Relaxed surfaces of Nb7Cu3O19 (P63/m)

Miller indices refer to the conventional cell with roughly a = 6.2 Å, c = 20.3 Å. A slab's termination, or an adsorbate's site, needn't be the most stable one. Unless it was free, the lattice is the bulk crystal's, which may come from another functional.

A (11-22) slab (24 Cu, 56 Nb and 152 O atoms), relaxed in r2SCAN+U with the first 90 atoms held:
232
Lattice="10.802 0 0 0 21.1641 0 0 0 28.0484" pbc="T T F"
O 7.201 5.181 11.719
O 7.369 13.386 11.659
O 9.002 15.763 11.719
O 1.807 11.277 11.938
O 8.995 0.679 11.992
O 6.731 19.784 11.958
O 10.375 13.254 12.088
O 3.908 19.7 12.229
O 4.93 4.617 12.34
Nb 0.157 0.601 12.403
Nb 7.058 0.608 12.381
O 2.278 4.614 12.351
O 3.86 13.168 12.366
Nb 7.215 15.123 12.427
Nb 0 7.825 12.534
Cu 5.401 7.825 12.534
Cu 0 18.407 12.534
Nb 5.401 18.407 12.534
Nb 3.587 0.528 12.641
O 6.942 2.482 12.703
O 5.872 11.034 12.728
O 8.524 11.037 12.718
Nb 3.744 15.042 12.688
Nb 10.645 15.049 12.665
O 6.894 17.115 12.84
O 0.427 2.397 12.98
O 8.995 4.373 13.131
O 1.807 14.972 13.077
O 4.071 17.031 13.111
O 3.601 10.469 13.35
O 1.8 21.052 13.35
O 3.433 2.264 13.41
O 5.401 0.398 13.507
Nb 0.157 4.205 13.515
Nb 7.058 4.212 13.492
O 1.493 8.721 13.515
O 0 10.98 13.507
O 10.638 16.874 13.619
Nb 3.587 4.132 13.753
O 0.164 6.251 13.754
O 9.473 8.638 13.786
O 5.872 14.728 13.868
O 8.524 14.731 13.857
Cu 2.701 7.366 14.024
Cu 8.102 7.366 14.024
Cu 2.701 17.948 14.024
Cu 8.102 17.948 14.024
O 7.679 0.001 14.191
O 10.331 0.004 14.181
O 6.731 6.094 14.263
O 5.237 8.481 14.294
Nb 1.814 10.6 14.296
O 5.565 19.022 14.429
O 5.401 3.752 14.541
O 3.908 6.01 14.533
Nb 5.244 10.527 14.534
O 0 14.334 14.541
Nb 9.145 10.52 14.556
O 1.968 12.467 14.639
O 1.8 4.262 14.699
O 3.601 14.844 14.699
O 7.208 10.359 14.917
O 1.33 18.865 14.938
O 3.594 20.924 14.971
O 4.974 12.335 15.068
O 9.309 18.781 15.208
O 7.679 3.695 15.331
O 10.331 3.698 15.32
O 9.261 12.25 15.345
Nb 1.814 14.204 15.407
Nb 5.558 20.847 15.383
Nb 1.657 20.854 15.361
Cu 0 6.907 15.514
Nb 5.401 6.907 15.514
Nb 0 17.489 15.514
Cu 5.401 17.489 15.514
Nb 5.244 14.13 15.645
Nb 8.988 20.773 15.621
O 1.541 1.563 15.683
O 0.471 10.115 15.708
O 3.123 10.118 15.698
Nb 9.145 14.123 15.667
O 1.493 16.196 15.82
O 5.828 1.478 15.96
O 3.594 3.454 16.111
O 7.208 14.053 16.057
O 9.473 16.112 16.091
O 9.002 9.551 16.329
O 7.201 20.133 16.329
O 8.834 1.346 16.389
O 3.35 12.437 7.355
O 10.723 12.387 7.359
O 1.052 1.848 7.616
Cu 3.005 8.971 8.045
O 7.612 12.392 8.048
O 1.675 10.253 8.13
O 4.595 7.981 8.161
Nb 1.603 12.165 8.25
O 8.811 1.242 8.264
O 5.292 10.586 8.377
O 10.722 16.413 8.508
O 9.685 19.711 8.482
Cu 7.919 20.424 8.487
Nb 4.754 12.356 8.639
O 1.692 14.213 8.647
O 3.498 16.421 8.572
O 6.054 21.049 8.617
Nb 9.252 12.582 8.665
O 3.71 1.505 8.797
O 5.238 14.258 8.855
Nb 1.751 1.499 9.128
O 1.516 20.674 9.062
O 7.613 5.949 9.35
O 9.304 14.281 9.291
Nb 1.599 15.916 9.323
O 10.755 5.714 9.433
Nb 5.414 1.463 9.484
Nb 5.295 8.895 9.545
O 7.373 16.271 9.505
Cu 5.76 19.377 9.498
Cu 0.882 9.365 9.634
Nb 0.281 19.398 9.58
O 5.701 3.446 9.696
Nb 4.888 15.956 9.686
O 1.619 17.988 9.732
O 1.742 3.431 9.754
O 0.438 12.052 9.831
O 3.144 12.088 9.759
Nb 9.186 16.221 9.775
Nb 9.029 1.74 9.914
O 8.874 3.57 9.942
O 3.64 5.44 10.2
Nb 9.047 5.448 10.296
O 8.915 11.513 10.305
O 0.054 1.301 10.407
O 6.952 9.731 10.392
O 9.582 17.989 10.402
O 7.264 1.16 10.454
Nb 1.56 5.07 10.521
O 5.414 12.004 10.516
O 5.239 17.81 10.525
Nb 5.478 5.151 10.581
O 5.559 7.288 10.709
O 3.985 9.618 10.736
O 3.197 15.583 10.806
O 0.503 15.635 10.896
Cu 8.103 18.985 10.949
Cu 2.733 8.249 10.978
Cu 8.007 8.324 11.039
Cu 2.807 18.803 10.961
O 5.02 0.901 11.217
O 2.42 0.934 11.266
O 1.359 7.074 11.316
O 10.646 9.454 11.272
Nb 7.169 11.476 11.388
O 9.314 7.057 11.506
O 5.442 15.269 11.49
O 0.167 19.983 11.462
O 10.783 4.655 11.587
Nb 10.563 11.418 11.571
Nb 3.713 11.468 11.625
O 5.422 10.068 16.43
Nb 1.58 3.347 16.504
Nb 5.499 3.315 16.462
O 5.18 16 16.494
O 10.753 20.618 16.545
Nb 8.937 3.198 16.621
O 6.824 7.804 16.558
O 5.656 5.273 16.787
O 4.04 7.646 16.8
O 3.284 13.731 16.816
Cu 2.557 6.485 16.878
O 0.567 13.75 16.869
Cu 8.07 6.507 17.005
Cu 8.106 16.977 17.108
O 1.308 5.146 17.212
Cu 2.599 16.811 17.238
O 4.948 20.127 17.161
O 2.244 20.193 17.21
O 10.769 7.533 17.405
O 0.117 18.121 17.443
O 9.161 5.055 17.498
Nb 3.727 9.546 17.468
Nb 10.556 9.609 17.513
O 10.677 2.79 17.595
O 8.999 13.857 17.646
O 7.225 3.061 17.707
Nb 7.137 9.607 17.69
O 5.529 13.929 17.684
O 1.934 9.33 17.918
O 7.234 11.54 17.96
O 6.707 17.778 18.109
O 2.267 2.648 18.221
O 4.89 2.712 18.34
O 3.93 11.265 18.335
O 10.717 11.32 18.305
O 3.951 17.64 18.262
Nb 6.959 19.81 18.331
Nb 0.603 19.936 18.336
Nb 5.512 16.018 18.395
Cu 0.155 16.568 18.491
O 8.746 19.731 18.529
Cu 6.395 5.238 18.606
Nb 10.535 5.869 18.553
O 8.806 9.263 18.599
Nb 3.843 13.089 18.643
Nb 3.788 19.496 18.62
O 5.674 9.132 18.66
Nb 10.516 13.294 18.668
Nb 7.214 13.173 18.938
O 6.869 0.559 19.03
O 0.358 0.417 19.104
O 6.983 15.239 19.201
O 2.138 13.125 19.269
O 4.063 15.233 19.338
O 3.461 0.232 19.372
O 0.23 14.966 19.411
Cu 2.13 15.343 19.405
O 1.937 19.194 19.426
Nb 6.499 2.385 19.486
Nb 0.223 2.459 19.531
O 0.399 4.429 19.599
O 5.383 19.489 19.593
Nb 3.38 1.979 19.669
O 8.92 12.959 19.831
O 9.662 6.643 19.921
O 5.652 12.852 19.853
O 9.361 2.345 20.079
O 6.994 4.114 20.143
Cu 8.305 5.403 20.228
O 1.831 2.221 20.722
O 5.035 2.188 20.7

A (10-14) slab (18 Cu, 42 Nb and 114 O atoms), relaxed in r2SCAN+U with the first 67 atoms held:
174
Lattice="6.2365 0 0 0 29.5932 0 0 0 25.842" pbc="T T F"
O 4.075 2.78 11.081
O 3.878 26.14 11.07
Cu 1.559 0.996 11.182
Cu 4.677 0.996 11.182
O 0.673 14.129 11.171
Cu 1.559 15.793 11.182
Cu 4.677 15.793 11.182
O 2.445 17.457 11.193
O 5.477 5.446 11.294
O 5.28 28.806 11.283
Nb 5.122 20.046 11.543
O 3.118 5.224 11.746
O 3.761 7.86 11.683
O 3.118 20.02 11.746
Nb 1.115 5.02 11.758
Nb 1.138 10.445 11.845
O 0.76 19.555 11.938
O 1.736 22.345 11.974
Nb 5.371 25.127 11.953
O 1.587 25.165 11.982
O 1.63 27.955 12.08
O 3.118 10.616 12.238
O 5.466 10.024 12.304
O 4.607 12.919 12.303
O 0 3.544 12.587
O 5.144 21.531 12.736
O 0.673 0.898 12.843
Nb 4.256 3.925 12.783
Nb 2.253 18.607 12.891
O 4.706 18.58 12.851
O 3.889 24.204 12.882
Nb 0 13.822 13.028
Cu 3.118 13.822 13.028
O 5.28 15.575 12.955
Nb 0 28.618 13.028
Cu 3.118 28.618 13.028
O 0.956 12.068 13.1
O 2.347 3.439 13.173
Nb 3.984 9.036 13.164
O 1.531 9.063 13.204
O 5.563 26.745 13.212
O 1.093 6.112 13.319
Nb 1.98 23.718 13.272
O 0 24.099 13.468
O 1.63 14.724 13.752
O 3.118 17.027 13.817
O 0.771 17.619 13.751
O 4.607 29.281 13.975
Nb 0.866 2.516 14.102
O 4.649 2.478 14.073
O 4.501 5.298 14.081
O 5.477 8.088 14.117
Nb 5.098 17.198 14.21
O 3.118 7.623 14.309
O 3.118 22.419 14.309
Nb 5.122 22.623 14.297
O 2.475 19.783 14.372
Nb 1.115 7.597 14.512
O 0.76 22.197 14.761
O 0.956 28.43 14.772
O 3.791 10.186 14.862
Cu 1.559 11.85 14.873
Cu 4.677 11.85 14.873
O 5.563 13.514 14.884
Cu 1.559 26.647 14.873
Cu 4.677 26.647 14.873
O 2.162 24.863 14.974
O 1.952 24.674 6.261
O 3.892 9.238 6.649
O 4.422 14.732 6.818
O 2.474 29.31 6.89
O 2.414 3.065 7.441
Cu 1.515 4.644 7.435
Cu 4.552 19.599 7.387
O 3.55 18.098 7.459
O 5.442 21.171 7.658
O 0.785 6.267 7.785
O 0.234 8.955 7.854
Nb 2.319 24.28 7.867
O 0.901 11.646 8.007
Cu 0.644 19.923 8.016
O 4.104 23.565 7.974
Cu 5.53 5.108 8.249
Nb 4.568 8.952 8.184
O 4.619 26.286 8.262
O 2.002 14.141 8.439
Nb 3.869 14.429 8.396
O 0.966 23.074 8.519
Nb 1.858 29.2 8.466
O 4.855 2.235 8.587
O 0.047 28.557 8.609
O 1.263 16.99 8.688
O 3.079 7.682 8.824
Nb 5.356 22.537 8.928
Nb 3.268 3.016 9.04
Nb 1.101 7.712 8.97
O 1.925 25.774 9.004
O 3.81 4.948 9.093
Nb 2.86 17.728 9.099
Nb 0.854 12.803 9.249
O 5.024 13.158 9.266
Cu 5.973 17.837 9.285
O 2.039 19.619 9.268
O 2.2 1.202 9.433
Cu 0.102 2.961 9.42
O 4.23 10.34 9.427
O 4.071 16.091 9.415
Nb 4.975 27.452 9.472
O 5.398 7.43 9.575
O 3.012 28.094 9.604
O 3.578 21.831 9.909
O 4.649 18.888 10.074
O 2.568 12.236 10.346
O 6.212 21.241 10.268
O 1.55 3.68 10.352
Nb 3.869 6.466 10.365
O 1.317 9.259 10.445
O 1.633 6.471 10.48
Nb 2.011 21.048 10.551
O 5.495 23.904 10.608
O 0.023 26.485 10.595
O 0.031 11.604 10.679
Nb 2.042 26.524 10.717
Nb 4.249 11.568 10.855
O 2.379 1.471 15.016
Nb 1.975 16.089 15.155
Nb 4.233 1.122 15.304
O 6.175 16.056 15.382
O 6.231 1.194 15.489
Nb 4.223 6.542 15.492
O 0.776 3.717 15.661
Nb 2.231 21.16 15.662
O 4.614 21.216 15.691
O 3.627 15.48 15.766
O 4.813 18.305 15.791
O 4.874 23.958 15.946
O 2.256 6.094 15.969
O 6.106 6.443 16.121
O 1.374 8.844 16.136
O 4.209 4.651 16.304
O 0.71 20.29 16.483
O 3.29 29.176 16.542
Nb 1.306 0.178 16.577
Nb 3.235 9.718 16.59
O 1.824 17.398 16.608
Nb 2.99 24.446 16.613
O 2.039 11.429 16.685
O 4.129 26.344 16.683
O 3.933 7.943 16.808
O 1.173 14.4 16.831
Nb 5.377 14.813 16.797
Cu 0.146 24.667 16.842
Nb 0.997 5.018 16.926
Cu 6.125 9.768 16.907
Nb 5.003 19.743 16.871
O 2.549 22.666 16.936
O 4.295 2.036 17.089
O 3.09 19.966 17.318
O 0.008 28.619 17.425
Nb 2.341 13.106 17.647
O 4.201 13.482 17.57
Nb 4.442 27.979 17.584
O 4.491 10.409 17.68
O 1.767 25.223 17.708
O 1.503 1.372 17.793
Nb 4.171 3.759 17.799
Nb 1.587 18.717 17.928
O 5.377 16.015 18.012
O 2.412 4.458 18.167
O 5.831 4.521 18.309
O 5.929 19.125 18.384
O 1.84 12.805 19.246
O 3.929 27.833 19.2
O 2.256 18.208 19.403

A (10-10) slab (12 Cu, 28 Nb and 76 O atoms), relaxed in r2SCAN+U with the first 42 atoms held:
116
Lattice="6.2365 0 0 0 20.2243 0 0 0 24.7239" pbc="T T F"
O 5.144 5.056 11.035
O 5.477 13.235 10.99
O 5.477 17.101 10.99
O 4.748 1.145 11.298
Nb 5.122 3.17 11.304
Nb 5.122 6.942 11.304
O 4.748 8.967 11.298
Cu 0 0 11.461
Nb 3.118 0 11.461
O 3.118 3.301 11.461
O 3.118 6.811 11.461
Cu 0 10.112 11.461
Nb 3.118 10.112 11.461
O 3.118 13.413 11.461
O 3.118 16.923 11.461
O 1.489 11.257 11.625
Nb 1.115 13.283 11.619
Nb 1.115 17.054 11.619
O 1.489 19.079 11.625
O 0.76 3.123 11.933
O 0.76 6.989 11.933
O 1.093 15.168 11.888
O 4.075 11.257 12.791
O 4.075 19.079 12.791
O 2.445 1.145 12.955
O 2.445 8.967 12.955
O 4.501 15.168 13.002
Nb 4.256 13.283 13.118
Nb 4.256 17.054 13.118
O 4.706 3.123 13.268
Nb 2.253 3.17 13.275
Nb 2.253 6.942 13.275
O 4.706 6.989 13.268
O 0 12.879 13.262
O 0 17.457 13.262
O 2.475 5.056 13.429
O 2.347 13.235 13.74
O 2.347 17.101 13.74
Cu 1.559 0 14.162
Cu 4.677 0 14.162
Cu 1.559 10.112 14.162
Cu 4.677 10.112 14.162
O 1.096 15.168 7.198
O 5.098 1.598 7.286
O 5.345 5.056 7.283
O 5.098 8.514 7.286
O 0.866 11.496 7.485
O 0.866 18.841 7.485
O 1.337 3.15 7.799
O 1.337 6.962 7.799
O 3.066 13.044 7.817
O 3.066 17.292 7.817
Nb 5.615 3.196 7.902
Nb 5.615 6.916 7.902
Nb 1.116 13.285 7.872
Nb 1.116 17.052 7.872
Cu 4.676 0.119 8.516
Cu 4.676 9.993 8.516
O 5.5 13.394 8.46
O 5.5 16.943 8.46
Cu 1.396 10.187 8.719
Cu 1.396 20.149 8.719
O 3.892 3.299 9.05
O 3.892 6.814 9.05
Nb 3.951 13.301 9.476
Nb 3.951 17.035 9.476
Nb 2.091 3.174 9.581
Nb 2.091 6.939 9.581
O 3.706 15.168 9.569
O 6.218 2.819 9.715
O 6.218 7.293 9.715
O 1.54 13.326 9.736
O 1.54 17.011 9.736
O 1.751 5.056 9.849
O 3.828 11.132 9.932
O 3.828 19.205 9.932
O 2.153 1.177 10.049
O 2.153 8.935 10.049
O 0.768 3.034 14.673
O 0.768 7.078 14.673
Nb 0.873 13.267 15.046
Nb 0.873 17.07 15.046
O 4.696 13.429 15.094
O 4.696 16.908 15.094
O 3.101 2.939 15.23
Nb 5.062 3.135 15.182
Nb 5.062 6.977 15.182
O 3.101 7.174 15.23
O 0.614 15.168 15.21
O 4.957 5.056 15.285
O 0.746 11.255 15.315
O 0.746 19.081 15.315
O 5.184 0.995 15.653
O 5.184 9.117 15.653
O 2.39 13.317 16.347
O 2.39 17.019 16.347
Nb 1.621 3.25 16.607
Nb 1.621 6.862 16.607
Nb 5.78 10.683 16.786
Nb 5.78 19.654 16.786
O 5.996 3.187 16.929
O 5.996 6.925 16.929
Nb 4.161 13.367 16.881
Nb 4.161 16.97 16.881
O 6.068 12.771 16.968
O 6.068 17.565 16.968
O 2.075 5.056 17.061
O 4.029 11.417 17.46
O 4.029 18.919 17.46
Cu 2.776 0.174 17.646
Cu 2.776 9.938 17.646
O 4.273 15.168 17.598
O 2.35 2.052 17.681
O 2.35 8.06 17.681
O 0.603 10.128 18.037
O 0.603 20.209 18.037

A (11-20) slab (24 Cu, 56 Nb and 152 O atoms), relaxed in r2SCAN+U with the first 102 atoms held:
232
Lattice="10.802 0 0 0 20.2243 0 0 0 28.8515" pbc="T T F"
Nb 1.657 3.17 11.728
Nb 1.657 6.942 11.728
Nb 5.558 3.17 11.752
O 5.828 5.056 11.774
Nb 5.558 6.942 11.752
O 1.33 1.145 11.91
O 1.33 8.967 11.91
Nb 8.988 3.17 12.001
Nb 8.988 6.942 12.001
O 5.872 13.235 12.107
O 8.524 13.235 12.096
O 5.872 17.101 12.107
O 8.524 17.101 12.096
O 9.309 1.145 12.193
O 8.834 5.056 12.223
O 9.309 8.967 12.193
Nb 0 0 12.867
Cu 5.401 0 12.867
O 7.201 2.767 12.867
O 0 3.301 12.867
O 0 6.811 12.867
O 7.201 7.345 12.867
Nb 0 10.112 12.867
Cu 5.401 10.112 12.867
O 3.601 12.879 12.867
O 0 13.413 12.867
O 0 16.923 12.867
O 3.601 17.457 12.867
O 1.493 11.257 13.54
O 1.968 15.168 13.51
O 1.493 19.079 13.54
O 2.278 3.123 13.638
O 4.93 3.123 13.627
O 2.278 6.989 13.638
O 4.93 6.989 13.627
Nb 1.814 13.283 13.732
Nb 1.814 17.054 13.732
O 9.473 11.257 13.823
O 9.473 19.079 13.823
Nb 5.244 13.283 13.981
Nb 9.145 13.283 14.005
O 4.974 15.168 13.959
Nb 5.244 17.054 13.981
Nb 9.145 17.054 14.005
O 9.261 15.168 14.249
Cu 2.701 0 14.426
Cu 8.102 0 14.426
Cu 2.701 10.112 14.426
Cu 8.102 10.112 14.426
O 5.237 11.257 14.355
O 7.208 13.235 14.397
O 7.208 17.101 14.397
O 5.237 19.079 14.355
O 0.164 1.145 14.496
O 8.995 3.123 14.454
O 8.995 6.989 14.454
O 0.164 8.967 14.496
O 6.942 5.056 14.602
Nb 7.058 3.17 14.847
Nb 7.058 6.942 14.847
Nb 0.157 3.17 14.87
O 0.427 5.056 14.892
Nb 0.157 6.942 14.87
O 6.731 1.145 15.028
O 6.731 8.967 15.028
Nb 3.587 3.17 15.119
Nb 3.587 6.942 15.119
O 0.471 13.235 15.225
O 3.123 13.235 15.214
O 0.471 17.101 15.225
O 3.123 17.101 15.214
O 3.908 1.145 15.312
O 3.433 5.056 15.342
O 3.908 8.967 15.312
Cu 0 0 15.985
Nb 5.401 0 15.985
O 1.8 2.767 15.985
O 5.401 3.301 15.985
O 5.401 6.811 15.985
O 1.8 7.345 15.985
Cu 0 10.112 15.985
Nb 5.401 10.112 15.985
O 9.002 12.879 15.985
O 5.401 13.413 15.985
O 5.401 16.923 15.985
O 9.002 17.457 15.985
O 7.369 15.168 16.628
O 10.331 3.123 16.745
O 10.331 6.989 16.745
O 6.894 11.257 16.658
O 6.894 19.079 16.658
O 7.679 3.123 16.756
O 7.679 6.989 16.756
O 4.071 11.257 16.941
Nb 7.215 13.283 16.85
Nb 7.215 17.054 16.85
O 4.071 19.079 16.941
Nb 3.744 13.283 17.123
Nb 10.645 13.283 17.099
O 10.375 15.168 17.077
Nb 3.744 17.054 17.123
Nb 10.645 17.054 17.099
O 2.713 2.606 7.048
O 2.713 7.506 7.048
O 5.565 3.033 7.425
O 5.565 7.079 7.425
O 8.974 3.022 8.144
O 8.974 7.09 8.144
O 0.276 5.056 8.213
O 3.636 5.056 8.25
O 0.34 1.313 8.365
Nb 3.685 3.168 8.372
Nb 3.685 6.945 8.372
O 0.34 8.799 8.365
Cu 2.161 0.796 8.504
O 7.153 5.056 8.518
Cu 2.161 9.316 8.504
Nb 6.989 3.164 8.599
Nb 6.989 6.948 8.599
Nb 10.76 3.169 8.69
Nb 10.76 6.943 8.69
O 6.798 1.057 8.822
O 6.798 9.055 8.822
O 4.022 0.927 8.882
O 4.022 9.185 8.882
O 1.985 3.108 9.635
O 1.985 7.004 9.635
O 9.108 13.029 9.63
O 9.108 17.307 9.63
Cu 0.056 0.044 9.715
Cu 0.056 10.069 9.715
O 5.544 13.438 9.665
O 5.544 16.899 9.665
Nb 5.519 0.188 9.772
O 5.369 3.225 9.803
O 5.369 6.887 9.803
Nb 5.519 9.924 9.772
O 6.913 11.331 10.313
O 6.913 19.006 10.313
O 3.986 11.395 10.444
O 7.414 15.168 10.357
O 3.986 18.941 10.444
O 7.74 3.076 10.543
O 10.401 3.208 10.52
O 10.401 6.904 10.52
O 7.74 7.036 10.543
Nb 7.434 13.262 10.529
Nb 7.434 17.074 10.529
O 1.653 13.168 10.666
O 1.653 17.169 10.666
O 10.476 15.168 10.755
Nb 4.195 13.277 10.898
Nb 10.653 13.271 10.896
O 3.714 15.168 10.88
Nb 4.195 17.059 10.898
Nb 10.653 17.066 10.896
Cu 2.549 10.19 10.969
Cu 2.549 20.146 10.969
Cu 8.158 10.163 11.208
O 10.565 11.212 11.213
O 10.565 19.125 11.213
Cu 8.158 20.174 11.208
O 5.595 1.099 11.415
O 5.595 9.013 11.415
O 3.612 3.037 11.554
O 1.557 5.056 11.627
O 3.612 7.075 11.554
O 1.757 13.088 17.245
O 3.73 15.168 17.227
O 1.757 17.248 17.245
O 10.537 11.194 17.452
O 10.537 19.143 17.452
O 5.599 1.129 17.614
O 5.599 8.983 17.614
Cu 2.721 0.034 17.681
Cu 2.721 10.078 17.681
Cu 7.923 0.019 17.882
Nb 1.225 3.168 17.949
O 1.67 5.056 17.924
Nb 1.225 6.944 17.949
Cu 7.923 10.094 17.882
Nb 5.513 3.161 17.96
Nb 5.513 6.951 17.96
O 5.673 5.056 18.076
O 3.69 3.053 18.179
O 3.69 7.059 18.179
Nb 8.755 3.139 18.323
Nb 8.755 6.973 18.323
O 1.362 1.213 18.39
O 1.362 8.899 18.39
O 8.415 13.214 18.379
O 5.631 13.318 18.352
O 5.631 17.018 18.352
O 8.415 17.123 18.379
O 8.811 5.056 18.535
O 9.259 1.251 18.61
O 9.259 8.861 18.61
O 0.1 13.337 19.047
O 0.1 17 19.047
Cu 5.483 10.175 19.075
Nb 10.77 10.314 19.087
O 3.298 13.118 19.083
O 3.298 17.219 19.083
Nb 10.77 20.023 19.087
Cu 5.483 20.162 19.075
O 7.046 2.939 19.211
O 10.704 3.321 19.182
O 10.704 6.791 19.182
O 7.046 7.173 19.211
O 1.309 11.185 19.987
O 1.309 19.152 19.987
O 9.345 11.096 20.087
O 9.345 19.241 20.087
Nb 4.869 13.259 20.197
Nb 4.869 17.077 20.197
Cu 7.398 11.122 20.278
Nb 9.185 13.301 20.304
Nb 9.185 17.035 20.304
Cu 7.398 19.214 20.278
O 5.49 11.466 20.409
O 1.679 15.168 20.413
O 9.283 15.168 20.409
O 5.49 18.87 20.409
Nb 1.602 13.247 20.519
O 5.174 15.168 20.544
Nb 1.602 17.09 20.519
O 7.549 13.125 21.023
O 7.549 17.211 21.023
O 3.276 13.079 21.434
O 3.276 17.257 21.434
O 0.028 13.097 21.516
O 0.028 17.24 21.516
